Relaxed structures from a DFT study of these cases:
- the O-O pair (interstitial O) in Co (Fm-3m); 108-site supercell
- interstitial O in Co (Fm-3m); 108-site supercell

They can include metastable forms, forms that only their symmetry keeps from distorting, and reference structures, such as a clean host or a free molecule. Many lattices were held, and may come from another functional. Learned potentials proposed many of the starting structures, and made any amorphous part.

A supercell with O in place of Co (107 Co and 1 O atoms, net moment 191.6 μB), relaxed in r2SCAN:
108
Lattice="0 -10.5386 0 -10.5386 0 0 0 0 -10.5386" pbc="T T T"
Co -7.029 -10.536 -10.536
Co -3.51 -10.536 -10.536
Co 0 -10.537 -10.537
Co -8.784 -8.782 -10.537
Co -5.269 -8.782 -10.534
Co -1.755 -8.782 -10.537
Co -7.029 -7.028 -10.536
Co -3.51 -7.028 -10.536
Co 0 -7.028 -10.537
Co -8.784 -5.272 -10.536
Co -5.269 -5.273 -10.536
Co -1.754 -5.272 -10.536
Co -7.03 -3.513 -10.536
Co -3.509 -3.513 -10.536
Co 0 -3.513 -10.534
Co -8.784 -1.753 -10.536
Co -5.269 -1.753 -10.536
Co -1.754 -1.753 -10.536
Co -8.784 -10.537 -8.782
Co -5.269 -10.534 -8.782
Co -1.755 -10.537 -8.782
Co -7.038 -8.782 -8.782
Co -3.501 -8.782 -8.782
O 0 -8.782 -8.782
Co -8.784 -7.028 -8.782
Co -5.269 -7.03 -8.782
Co -1.755 -7.028 -8.782
Co -7.033 -5.277 -8.782
Co -3.505 -5.277 -8.782
Co 0 -5.281 -8.782
Co -8.787 -3.513 -8.782
Co -5.269 -3.513 -8.782
Co -1.752 -3.513 -8.782
Co -7.033 -1.749 -8.782
Co -3.505 -1.749 -8.782
Co 0 -1.745 -8.782
Co -7.029 -10.536 -7.028
Co -3.51 -10.536 -7.028
Co 0 -10.537 -7.028
Co -8.784 -8.782 -7.028
Co -5.269 -8.782 -7.03
Co -1.755 -8.782 -7.028
Co -7.029 -7.028 -7.028
Co -3.51 -7.028 -7.028
Co 0 -7.028 -7.028
Co -8.784 -5.272 -7.028
Co -5.269 -5.273 -7.028
Co -1.754 -5.272 -7.028
Co -7.03 -3.513 -7.028
Co -3.509 -3.513 -7.028
Co 0 -3.513 -7.03
Co -8.784 -1.753 -7.028
Co -5.269 -1.753 -7.028
Co -1.754 -1.753 -7.028
Co -8.784 -10.536 -5.272
Co -5.269 -10.536 -5.273
Co -1.754 -10.536 -5.272
Co -7.033 -8.782 -5.277
Co -3.505 -8.782 -5.277
Co 0 -8.782 -5.281
Co -8.784 -7.028 -5.272
Co -5.269 -7.028 -5.273
Co -1.754 -7.028 -5.272
Co -7.028 -5.271 -5.271
Co -3.511 -5.271 -5.271
Co 0 -5.277 -5.277
Co -8.785 -3.513 -5.273
Co -5.269 -3.513 -5.272
Co -1.754 -3.513 -5.273
Co -7.028 -1.755 -5.271
Co -3.511 -1.755 -5.271
Co 0 -1.749 -5.277
Co -7.03 -10.536 -3.513
Co -3.509 -10.536 -3.513
Co 0 -10.534 -3.513
Co -8.787 -8.782 -3.513
Co -5.269 -8.782 -3.513
Co -1.752 -8.782 -3.513
Co -7.03 -7.028 -3.513
Co -3.509 -7.028 -3.513
Co 0 -7.03 -3.513
Co -8.785 -5.273 -3.513
Co -5.269 -5.272 -3.513
Co -1.754 -5.273 -3.513
Co -7.028 -3.513 -3.513
Co -3.51 -3.513 -3.513
Co 0 -3.513 -3.513
Co -8.785 -1.753 -3.513
Co -5.269 -1.754 -3.513
Co -1.754 -1.753 -3.513
Co -8.784 -10.536 -1.753
Co -5.269 -10.536 -1.753
Co -1.754 -10.536 -1.753
Co -8.784 -7.028 -1.753
Co -5.269 -7.028 -1.753
Co -1.754 -7.028 -1.753
Co -7.028 -5.271 -1.755
Co -3.511 -5.271 -1.755
Co -8.785 -3.513 -1.753
Co -5.269 -3.513 -1.754
Co -1.754 -3.513 -1.753
Co -7.028 -1.755 -1.755
Co -3.511 -1.755 -1.755
Co -7.033 -8.782 -1.749
Co -3.505 -8.782 -1.749
Co 0 -8.782 -1.745
Co 0 -5.277 -1.749
Co 0 -1.749 -1.749

A supercell with O in place of Co (107 Co and 1 O atoms, net moment 191.4 μB), relaxed in r2SCAN:
108
Lattice="0 -10.5386 0 -10.5386 0 0 0 0 -10.5386" pbc="T T T"
Co -5.273 -8.784 -10.537
Co -3.514 -7.032 -10.533
Co -1.751 -5.268 -10.533
Co -10.537 -3.51 -10.537
O -0.446 -8.337 -9.228
Co -7.042 -8.786 -8.778
Co -3.523 -8.796 -8.768
Co -8.755 -7.019 -8.773
Co -5.273 -7.027 -8.78
Co -1.768 -7.014 -8.759
Co -10.525 -5.259 -8.768
Co -7.031 -5.273 -8.784
Co -3.52 -5.263 -8.785
Co -8.783 -3.509 -8.784
Co -5.27 -3.512 -8.782
Co -1.755 -3.51 -8.78
Co -3.509 -1.751 -8.784
Co -10.535 -1.74 -8.778
Co -7.033 -1.749 -8.785
Co -8.782 0 -8.78
Co -5.273 0.001 -8.784
Co -1.763 -0.027 -8.773
Co -8.782 -8.785 -7.025
Co -5.273 -8.78 -7.027
Co -1.763 -8.791 -6.999
Co -10.53 -7.019 -6.999
Co -7.024 -7.021 -7.021
Co -3.51 -7.022 -7.032
Co -8.778 -5.265 -7.022
Co -5.272 -5.268 -7.026
Co -1.761 -5.272 -7.032
Co -7.028 -3.51 -7.028
Co -3.514 -3.51 -7.026
Co -0.002 -3.509 -7.027
Co -8.781 -1.757 -7.025
Co -5.272 -1.755 -7.028
Co -1.761 -1.758 -7.021
Co -10.536 0 -7.025
Co -7.025 -0.001 -7.025
Co -3.517 -0.004 -7.022
Co -5.272 -10.536 -5.271
Co -10.535 -8.786 -5.285
Co -7.033 -8.779 -5.277
Co -3.509 -8.78 -5.274
Co -8.777 -7.021 -5.268
Co -5.269 -7.024 -5.269
Co -1.76 -7.022 -5.265
Co -7.024 -5.266 -5.268
Co -3.514 -5.269 -5.268
Co -0.002 -5.273 -5.274
Co -8.785 -3.51 -5.271
Co -5.271 -3.512 -5.271
Co -1.758 -3.513 -5.269
Co -7.028 -1.754 -5.271
Co -3.516 -1.758 -5.268
Co -0.003 -1.749 -5.277
Co -8.781 -0.001 -5.269
Co -1.761 -0.005 -5.268
Co -7.028 -10.536 -3.516
Co -8.783 -8.78 -3.516
Co -5.27 -8.782 -3.513
Co -1.755 -8.784 -3.516
Co -10.537 -7.027 -3.516
Co -7.026 -7.024 -3.513
Co -3.512 -7.025 -3.513
Co -8.782 -5.268 -3.515
Co -5.267 -5.268 -3.51
Co -1.757 -5.27 -3.513
Co -7.027 -3.512 -3.514
Co -3.514 -3.515 -3.51
Co 0 -3.512 -3.513
Co -8.785 -1.755 -3.516
Co -5.271 -1.755 -3.514
Co -1.758 -1.756 -3.513
Co -3.514 0 -3.515
Co -0.002 0.001 -3.516
Co -1.761 -10.533 -1.754
Co -10.525 -8.796 -1.767
Co -7.031 -8.78 -1.752
Co -3.52 -8.779 -1.763
Co -8.788 -7.022 -1.754
Co -5.269 -7.025 -1.755
Co -1.751 -7.032 -1.757
Co -7.024 -5.269 -1.757
Co -3.508 -5.274 -1.751
Co -0.003 -5.263 -1.763
Co -8.782 -3.51 -1.758
Co -5.267 -3.515 -1.757
Co -1.757 -3.513 -1.755
Co -7.024 -1.758 -1.759
Co -3.514 -1.758 -1.757
Co -0.002 -1.751 -1.752
Co -8.778 -0.004 -1.76
Co -5.272 0 -1.758
Co -3.51 -10.533 -0.004
Co -8.755 -8.791 -0.007
Co -1.768 -8.805 -0.011
Co -10.515 -7.014 -0.011
Co -7.021 -7.022 -0.004
Co -8.788 -5.272 -0.004
Co -5.269 -5.27 -0.001
Co -7.026 -3.513 -0.002
Co -3.512 -3.513 -0.001
Co -8.777 -1.758 -0.005
Co -5.269 -1.756 -0.002
Co -1.76 -1.761 -0.004
Co -10.53 -0.027 -0.007
Co -7.024 -0.005 -0.005

A supercell with O in place of Co (107 Co and 1 O atoms, net moment 191 μB), relaxed in r2SCAN:
108
Lattice="0 -10.5386 0 -10.5386 0 0 0 0 -10.5386" pbc="T T T"
Co -7.032 -10.535 -10.535
Co -8.807 -8.782 -10.527
Co -5.268 -8.782 -10.535
Co -7.032 -7.029 -10.535
Co -5.275 -5.272 -10.537
Co -7.026 -3.513 -10.536
Co -5.275 -1.753 -10.537
Co -8.807 -10.527 -8.782
Co -5.268 -10.535 -8.782
Co -7.049 -8.782 -8.782
Co -3.545 -8.782 -8.782
O -1.507 -8.782 -8.782
Co -8.807 -7.037 -8.782
Co -5.268 -7.029 -8.782
Co -1.736 -6.89 -8.782
Co -10.521 -5.264 -8.782
Co -7.037 -5.283 -8.782
Co -3.521 -5.258 -8.782
Co -8.774 -3.513 -8.782
Co -5.28 -3.513 -8.782
Co -1.755 -3.513 -8.782
Co -10.521 -1.761 -8.782
Co -3.521 -1.768 -8.782
Co -7.037 -1.743 -8.782
Co -1.736 -0.136 -8.782
Co -7.032 -10.535 -7.029
Co -8.807 -8.782 -7.037
Co -5.268 -8.782 -7.029
Co -10.526 -6.998 -6.998
Co -7.032 -7.029 -7.029
Co -3.518 -7.009 -7.009
Co -8.775 -5.267 -7.024
Co -5.275 -5.272 -7.027
Co -1.757 -5.251 -7.009
Co -10.53 -3.513 -7.022
Co -7.026 -3.513 -7.028
Co -3.521 -3.513 -7.019
Co -8.775 -1.759 -7.024
Co -5.275 -1.753 -7.027
Co -1.757 -1.775 -7.009
Co -10.526 -0.028 -6.998
Co -3.518 -0.017 -7.009
Co -1.736 -8.782 -6.89
Co -5.275 -10.537 -5.272
Co -10.521 -8.782 -5.264
Co -7.037 -8.782 -5.283
Co -3.521 -8.782 -5.258
Co -8.775 -7.024 -5.267
Co -5.275 -7.027 -5.272
Co -1.757 -7.009 -5.251
Co -10.529 -5.267 -5.267
Co -7.025 -5.272 -5.272
Co -3.518 -5.264 -5.264
Co -8.772 -3.513 -5.271
Co -5.276 -3.513 -5.271
Co -1.753 -3.513 -5.257
Co -10.529 -1.758 -5.267
Co -7.025 -1.754 -5.272
Co -3.518 -1.762 -5.264
Co -8.775 -0.002 -5.267
Co -1.757 -0.017 -5.251
Co -7.026 -10.536 -3.513
Co -8.774 -8.782 -3.513
Co -5.28 -8.782 -3.513
Co -1.755 -8.782 -3.513
Co -10.53 -7.022 -3.513
Co -7.026 -7.028 -3.513
Co -3.521 -7.019 -3.513
Co -8.772 -5.271 -3.513
Co -5.276 -5.271 -3.513
Co -1.753 -5.257 -3.513
Co -10.52 -3.513 -3.513
Co -7.024 -3.513 -3.513
Co -3.525 -3.513 -3.513
Co -8.772 -1.755 -3.513
Co -5.276 -1.755 -3.513
Co -1.753 -1.768 -3.513
Co -10.53 -0.004 -3.513
Co -3.521 -0.006 -3.513
Co -5.275 -10.537 -1.753
Co -10.521 -8.782 -1.761
Co -3.521 -8.782 -1.768
Co -8.775 -7.024 -1.759
Co -5.275 -7.027 -1.753
Co -1.757 -7.009 -1.775
Co -10.529 -5.267 -1.758
Co -7.025 -5.272 -1.754
Co -3.518 -5.264 -1.762
Co -8.772 -3.513 -1.755
Co -5.276 -3.513 -1.755
Co -1.753 -3.513 -1.768
Co -10.529 -1.758 -1.758
Co -7.025 -1.754 -1.754
Co -3.518 -1.762 -1.762
Co -8.775 -0.002 -1.759
Co -1.757 -0.017 -1.775
Co -7.037 -8.782 -1.743
Co -1.736 -8.782 -0.136
Co -10.526 -6.998 -0.028
Co -3.518 -7.009 -0.017
Co -8.775 -5.267 -0.002
Co -1.757 -5.251 -0.017
Co -10.53 -3.513 -0.004
Co -3.521 -3.513 -0.006
Co -8.775 -1.759 -0.002
Co -1.757 -1.775 -0.017
Co -10.526 -0.028 -0.028
Co -3.518 -0.017 -0.017

A supercell with interstitial O (108 Co and 1 O atoms, net moment 192.7 μB), relaxed in r2SCAN:
109
Lattice="0 -10.5386 0 -10.5386 0 0 0 0 -10.5386" pbc="T T T"
Co -3.513 -8.782 -8.951
Co -10.52 -8.782 -8.803
Co -7.044 -8.782 -8.803
Co -8.782 -7.017 -8.791
Co -5.292 -7.003 -8.805
Co -1.734 -7.003 -8.805
Co -10.531 -5.262 -8.789
Co -7.033 -5.262 -8.789
Co -3.513 -5.251 -8.803
Co -8.782 -3.513 -8.79
Co -5.278 -3.513 -8.791
Co -1.748 -3.513 -8.791
Co -10.531 -1.763 -8.789
Co -7.033 -1.763 -8.789
Co -3.513 -1.775 -8.803
Co -8.782 -0.008 -8.791
Co -5.292 -0.023 -8.805
Co -1.734 -0.023 -8.805
Co -8.782 -8.782 -7.026
Co -5.438 -8.782 -7.026
O -3.513 -8.782 -7.026
Co -1.588 -8.782 -7.026
Co -10.52 -7.005 -7.026
Co -7.044 -7.005 -7.026
Co -3.513 -6.857 -7.026
Co -8.782 -5.258 -7.026
Co -5.29 -5.251 -7.026
Co -1.736 -5.251 -7.026
Co -10.527 -3.513 -7.026
Co -7.037 -3.513 -7.026
Co -3.513 -3.513 -7.026
Co -8.782 -1.768 -7.026
Co -5.29 -1.775 -7.026
Co -1.736 -1.775 -7.026
Co -3.513 -0.169 -7.026
Co -10.52 -0.021 -7.026
Co -7.044 -0.021 -7.026
Co -8.782 -7.017 -5.261
Co -10.531 -5.262 -5.263
Co -7.033 -5.262 -5.263
Co -8.782 -3.513 -5.261
Co -5.278 -3.513 -5.261
Co -1.748 -3.513 -5.261
Co -10.531 -1.763 -5.263
Co -7.033 -1.763 -5.263
Co -8.782 -0.008 -5.261
Co -10.52 -8.782 -5.249
Co -7.044 -8.782 -5.249
Co -5.292 -7.003 -5.247
Co -1.734 -7.003 -5.247
Co -3.513 -5.251 -5.249
Co -3.513 -1.775 -5.249
Co -5.292 -0.023 -5.247
Co -1.734 -0.023 -5.247
Co -3.513 -8.782 -5.1
Co -8.782 -8.782 -3.501
Co -5.29 -8.782 -3.495
Co -1.736 -8.782 -3.495
Co -10.531 -7.019 -3.506
Co -7.033 -7.019 -3.506
Co -3.513 -7.005 -3.495
Co -8.782 -5.264 -3.508
Co -5.276 -5.262 -3.506
Co -1.75 -5.262 -3.506
Co -10.533 -3.513 -3.508
Co -7.031 -3.513 -3.508
Co -3.513 -3.513 -3.501
Co -8.782 -1.762 -3.508
Co -5.276 -1.763 -3.506
Co -1.75 -1.763 -3.506
Co -10.531 -0.006 -3.506
Co -7.033 -0.006 -3.506
Co -3.513 -0.021 -3.495
Co -10.527 -8.782 -1.756
Co -7.037 -8.782 -1.756
Co -3.513 -8.782 -1.756
Co -8.782 -7.018 -1.756
Co -5.278 -7.017 -1.756
Co -1.748 -7.017 -1.756
Co -10.533 -5.264 -1.756
Co -7.031 -5.264 -1.756
Co -3.513 -5.258 -1.756
Co -8.782 -3.513 -1.756
Co -5.277 -3.513 -1.756
Co -1.749 -3.513 -1.756
Co -10.533 -1.762 -1.756
Co -7.031 -1.762 -1.756
Co -3.513 -1.768 -1.756
Co -8.782 -0.008 -1.756
Co -5.278 -0.008 -1.756
Co -1.748 -0.008 -1.756
Co -8.782 -8.782 -0.012
Co -5.29 -8.782 -0.018
Co -1.736 -8.782 -0.018
Co -10.531 -7.019 -0.007
Co -7.033 -7.019 -0.007
Co -3.513 -7.005 -0.018
Co -8.782 -5.264 -0.005
Co -5.276 -5.262 -0.007
Co -1.75 -5.262 -0.007
Co -10.533 -3.513 -0.005
Co -7.031 -3.513 -0.005
Co -3.513 -3.513 -0.012
Co -8.782 -1.762 -0.005
Co -5.276 -1.763 -0.007
Co -1.75 -1.763 -0.007
Co -10.531 -0.006 -0.007
Co -7.033 -0.006 -0.007
Co -3.513 -0.021 -0.018

A supercell with interstitial O (108 Co and 1 O atoms, net moment 192.3 μB), relaxed in r2SCAN:
109
Lattice="0 -10.5386 0 -10.5386 0 0 0 0 -10.5386" pbc="T T T"
O -6.147 -0.878 -9.66
Co -8.807 -10.522 -8.766
Co -1.758 -10.535 -8.779
Co -7.042 -8.758 -8.766
Co -0.005 -8.775 -8.777
Co -3.468 -8.738 -8.777
Co -8.789 -7.02 -8.777
Co -5.266 -7.028 -8.779
Co -1.745 -7.014 -8.777
Co -7.029 -5.267 -8.779
Co -3.506 -5.275 -8.777
Co -0.011 -5.281 -8.777
Co -8.827 -3.557 -8.777
Co -5.253 -3.537 -8.766
Co -1.751 -3.52 -8.777
Co -10.537 -1.76 -8.779
Co -3.488 -1.773 -8.766
Co -5.1 -10.369 -8.612
Co -7.195 -1.926 -8.612
Co -7.042 -10.522 -7.001
Co -3.468 -10.533 -6.981
Co -0.005 -10.533 -7.019
Co -8.788 -8.776 -7.019
Co -1.747 -8.771 -7.014
Co -5.264 -8.738 -6.981
Co -7.031 -7.02 -7.019
Co -3.502 -7.016 -7.014
Co -0.002 -7.023 -7.019
Co -8.793 -5.279 -7.014
Co -5.264 -5.275 -7.019
Co -1.754 -5.271 -7.019
Co -7.031 -3.557 -6.981
Co -3.507 -3.519 -7.019
Co -0.01 -3.524 -7.014
Co -8.827 -1.762 -6.981
Co -5.253 -1.773 -7.001
Co -1.751 -1.762 -7.019
Co -8.789 -10.533 -5.264
Co -5.266 -10.535 -5.271
Co -1.745 -10.533 -5.258
Co -7.031 -8.775 -5.264
Co -3.502 -8.771 -5.26
Co -0.002 -8.776 -5.267
Co -8.789 -7.023 -5.267
Co -5.264 -7.014 -5.258
Co -1.753 -7.023 -5.266
Co -7.031 -5.281 -5.258
Co -3.506 -5.271 -5.267
Co -0.003 -5.272 -5.266
Co -8.793 -3.524 -5.26
Co -5.264 -3.52 -5.264
Co -1.754 -3.519 -5.267
Co -7.029 -1.76 -5.271
Co -3.506 -1.762 -5.264
Co -0.011 -1.762 -5.258
Co -7.029 -10.535 -3.511
Co -3.506 -10.533 -3.518
Co -0.011 -10.533 -3.524
Co -8.793 -8.771 -3.522
Co -5.264 -8.775 -3.518
Co -1.754 -8.776 -3.515
Co -7.031 -7.014 -3.524
Co -3.506 -7.023 -3.515
Co -0.003 -7.023 -3.516
Co -8.789 -5.271 -3.515
Co -5.264 -5.281 -3.524
Co -1.753 -5.272 -3.516
Co -7.031 -3.52 -3.518
Co -3.502 -3.524 -3.522
Co -0.002 -3.519 -3.515
Co -8.789 -1.762 -3.518
Co -5.266 -1.76 -3.511
Co -1.745 -1.762 -3.524
Co -8.827 -10.533 -1.801
Co -5.253 -10.522 -1.781
Co -1.751 -10.533 -1.763
Co -3.507 -8.776 -1.763
Co -0.01 -8.771 -1.768
Co -7.031 -8.738 -1.801
Co -8.793 -7.016 -1.768
Co -5.264 -7.02 -1.763
Co -1.754 -7.023 -1.763
Co -7.031 -5.275 -1.763
Co -3.502 -5.279 -1.768
Co -0.002 -5.271 -1.763
Co -5.264 -3.557 -1.801
Co -8.788 -3.519 -1.763
Co -1.747 -3.524 -1.768
Co -7.042 -1.773 -1.781
Co -3.468 -1.762 -1.801
Co -0.005 -1.762 -1.763
Co -7.195 -10.369 -0.17
Co -5.1 -1.926 -0.17
Co -10.537 -10.535 -0.003
Co -3.488 -10.522 -0.017
Co -5.253 -8.758 -0.017
Co -1.751 -8.775 -0.006
Co -8.827 -8.738 -0.005
Co -7.029 -7.028 -0.003
Co -3.506 -7.02 -0.006
Co -0.011 -7.014 -0.005
Co -8.789 -5.275 -0.006
Co -5.266 -5.267 -0.003
Co -1.745 -5.281 -0.005
Co -3.468 -3.557 -0.005
Co -7.042 -3.537 -0.017
Co -0.005 -3.52 -0.006
Co -8.807 -1.773 -0.017
Co -1.758 -1.76 -0.003

A supercell with interstitial O and interstitial O (108 Co and 2 O atoms, net moment 193.2 μB), relaxed in r2SCAN:
110
Lattice="0 -10.5386 0 -10.5386 0 0 0 0 -10.5386" pbc="T T T"
Co -3.527 -8.797 -8.958
Co -1.742 -7.011 -8.958
Co -10.495 -8.81 -8.828
Co -7.041 -8.788 -8.809
Co -8.767 -7.02 -8.809
Co -5.312 -6.997 -8.828
Co -7.039 -5.251 -8.801
Co -10.513 -5.244 -8.807
Co -3.541 -5.226 -8.828
Co -8.777 -3.507 -8.798
Co -5.287 -3.5 -8.801
Co -1.751 -3.498 -8.809
Co -10.521 -1.77 -8.801
Co -7.031 -1.762 -8.798
Co -3.519 -1.772 -8.809
Co -8.769 -0.018 -8.801
Co -5.295 -0.025 -8.807
Co -1.728 -0.043 -8.828
Co -1.557 -8.982 -7.026
Co -8.768 -8.806 -7.026
Co -5.437 -8.791 -7.026
O -3.505 -8.774 -7.026
Co -10.371 -7.017 -7.026
Co -7.04 -7.002 -7.026
O -1.765 -7.034 -7.026
Co -3.712 -6.826 -7.026
Co -8.768 -5.241 -7.026
Co -5.339 -5.199 -7.026
Co -1.747 -5.102 -7.026
Co -10.51 -3.499 -7.026
Co -7.044 -3.494 -7.026
Co -3.536 -3.498 -7.026
Co -8.763 -1.775 -7.026
Co -5.298 -1.77 -7.026
Co -1.733 -1.771 -7.026
Co -3.522 -0.167 -7.026
Co -10.468 -0.07 -7.026
Co -7.04 -0.028 -7.026
Co -7.039 -5.251 -5.251
Co -8.777 -3.507 -5.254
Co -5.287 -3.5 -5.251
Co -10.521 -1.77 -5.251
Co -7.031 -1.762 -5.254
Co -8.769 -0.018 -5.251
Co -10.495 -8.81 -5.223
Co -7.041 -8.788 -5.243
Co -8.767 -7.02 -5.243
Co -5.312 -6.997 -5.223
Co -10.513 -5.244 -5.244
Co -3.541 -5.226 -5.223
Co -1.751 -3.498 -5.243
Co -3.519 -1.772 -5.243
Co -5.295 -0.025 -5.244
Co -1.728 -0.043 -5.223
Co -3.527 -8.797 -5.093
Co -1.742 -7.011 -5.093
Co -8.773 -8.789 -3.494
Co -5.294 -8.786 -3.49
Co -1.737 -8.801 -3.481
Co -10.513 -7.022 -3.49
Co -7.035 -7.019 -3.494
Co -3.532 -7.007 -3.481
Co -8.779 -5.26 -3.5
Co -5.284 -5.255 -3.496
Co -1.753 -5.244 -3.49
Co -10.53 -3.51 -3.5
Co -7.032 -3.507 -3.502
Co -3.519 -3.504 -3.494
Co -8.776 -1.762 -3.502
Co -5.278 -1.76 -3.5
Co -1.75 -1.765 -3.494
Co -10.524 -0.015 -3.496
Co -7.029 -0.009 -3.5
Co -3.516 -0.025 -3.49
Co -10.52 -8.79 -1.756
Co -7.035 -8.789 -1.756
Co -3.52 -8.79 -1.756
Co -8.773 -7.019 -1.756
Co -5.288 -7.018 -1.756
Co -1.749 -7.018 -1.756
Co -10.529 -5.259 -1.756
Co -7.032 -5.257 -1.756
Co -3.521 -5.25 -1.756
Co -8.779 -3.509 -1.756
Co -5.281 -3.506 -1.756
Co -1.75 -3.504 -1.756
Co -10.526 -1.763 -1.756
Co -7.029 -1.76 -1.756
Co -3.52 -1.766 -1.756
Co -8.775 -0.012 -1.756
Co -5.279 -0.01 -1.756
Co -1.748 -0.019 -1.756
Co -8.773 -8.789 -0.019
Co -5.294 -8.786 -0.022
Co -1.737 -8.801 -0.032
Co -10.513 -7.022 -0.022
Co -7.035 -7.019 -0.019
Co -3.532 -7.007 -0.032
Co -8.779 -5.26 -0.013
Co -5.284 -5.255 -0.017
Co -1.753 -5.244 -0.022
Co -10.53 -3.51 -0.013
Co -7.032 -3.507 -0.011
Co -3.519 -3.504 -0.019
Co -8.776 -1.762 -0.011
Co -5.278 -1.76 -0.013
Co -1.75 -1.765 -0.019
Co -10.524 -0.015 -0.017
Co -7.029 -0.009 -0.013
Co -3.516 -0.025 -0.022

A supercell with interstitial O and interstitial O (108 Co and 2 O atoms, net moment 192.5 μB), relaxed in r2SCAN:
110
Lattice="0 -10.5386 0 -10.5386 0 0 0 0 -10.5386" pbc="T T T"
Co -3.513 -8.782 -9.026
Co -10.506 -8.782 -8.797
Co -7.058 -8.782 -8.797
Co -8.782 -7.01 -8.788
Co -5.301 -6.994 -8.806
Co -1.725 -6.994 -8.806
Co -10.526 -5.257 -8.786
Co -7.038 -5.257 -8.786
Co -3.513 -5.237 -8.797
Co -8.782 -3.513 -8.786
Co -5.285 -3.513 -8.788
Co -1.741 -3.513 -8.788
Co -10.526 -1.769 -8.786
Co -7.038 -1.769 -8.786
Co -3.513 -1.789 -8.797
Co -8.782 -0.016 -8.788
Co -5.301 -0.032 -8.806
Co -1.725 -0.032 -8.806
O -3.513 -8.782 -7.099
Co -8.782 -8.782 -7.035
Co -5.444 -8.782 -7.043
Co -1.582 -8.782 -7.043
Co -10.516 -7 -7.03
Co -7.049 -7 -7.03
Co -3.513 -6.851 -7.043
Co -8.782 -5.254 -7.028
Co -5.295 -5.246 -7.03
Co -1.731 -5.246 -7.03
Co -10.523 -3.513 -7.028
Co -7.041 -3.513 -7.028
Co -3.513 -3.513 -7.035
Co -8.782 -1.772 -7.028
Co -5.295 -1.779 -7.03
Co -1.731 -1.779 -7.03
Co -3.513 -0.174 -7.043
Co -10.516 -0.025 -7.03
Co -7.049 -0.025 -7.03
Co -10.504 -8.782 -5.269
Co -7.06 -8.782 -5.269
Co -3.513 -8.782 -5.269
Co -8.782 -7.01 -5.269
Co -5.312 -6.983 -5.269
Co -1.713 -6.983 -5.269
Co -10.526 -5.256 -5.269
Co -7.039 -5.256 -5.269
Co -3.513 -5.235 -5.269
Co -8.782 -3.513 -5.269
Co -5.285 -3.513 -5.269
Co -1.741 -3.513 -5.269
Co -10.526 -1.769 -5.269
Co -7.039 -1.769 -5.269
Co -3.513 -1.791 -5.269
Co -8.782 -0.016 -5.269
Co -5.312 -0.043 -5.269
Co -1.713 -0.043 -5.269
Co -8.782 -8.782 -3.504
Co -5.444 -8.782 -3.495
Co -1.582 -8.782 -3.495
Co -10.516 -7 -3.508
Co -7.049 -7 -3.508
Co -3.513 -6.851 -3.495
Co -8.782 -5.254 -3.511
Co -5.295 -5.246 -3.508
Co -1.731 -5.246 -3.508
Co -10.523 -3.513 -3.511
Co -7.041 -3.513 -3.511
Co -3.513 -3.513 -3.504
Co -8.782 -1.772 -3.511
Co -5.295 -1.779 -3.508
Co -1.731 -1.779 -3.508
Co -3.513 -0.174 -3.495
Co -10.516 -0.025 -3.508
Co -7.049 -0.025 -3.508
O -3.513 -8.782 -3.44
Co -8.782 -7.01 -1.75
Co -10.526 -5.257 -1.753
Co -7.038 -5.257 -1.753
Co -8.782 -3.513 -1.753
Co -5.285 -3.513 -1.75
Co -1.741 -3.513 -1.75
Co -10.526 -1.769 -1.753
Co -7.038 -1.769 -1.753
Co -8.782 -0.016 -1.75
Co -10.506 -8.782 -1.742
Co -7.058 -8.782 -1.742
Co -5.301 -6.994 -1.732
Co -1.725 -6.994 -1.732
Co -3.513 -5.237 -1.742
Co -3.513 -1.789 -1.742
Co -5.301 -0.032 -1.732
Co -1.725 -0.032 -1.732
Co -3.513 -8.782 -1.513
Co -8.782 -8.782 0
Co -5.341 -8.782 0
Co -1.685 -8.782 0
Co -10.52 -7.01 0
Co -7.044 -7.01 0
Co -3.513 -6.954 0
Co -8.782 -5.256 0
Co -5.285 -5.251 0
Co -1.741 -5.251 0
Co -10.526 -3.513 0
Co -7.039 -3.513 0
Co -3.513 -3.513 0
Co -8.782 -1.769 0
Co -5.285 -1.775 0
Co -1.741 -1.775 0
Co -3.513 -0.072 0
Co -10.52 -0.016 0
Co -7.044 -0.016 0
